Relaxed crystal structures

TiVCo2Sb2 (I-42d), relaxed in r2SCAN:
{"group": "I-42d", "cell": {"a": 5.844, "c": 11.628}, "sites": [["V", "4a", 0, 0, 0], ["Ti", "4b", 0, 0, 0.5], ["Co", "8d", 0.2511, 0.25, 0.125], ["Sb", "8c", 0, 0, 0.2491]]}
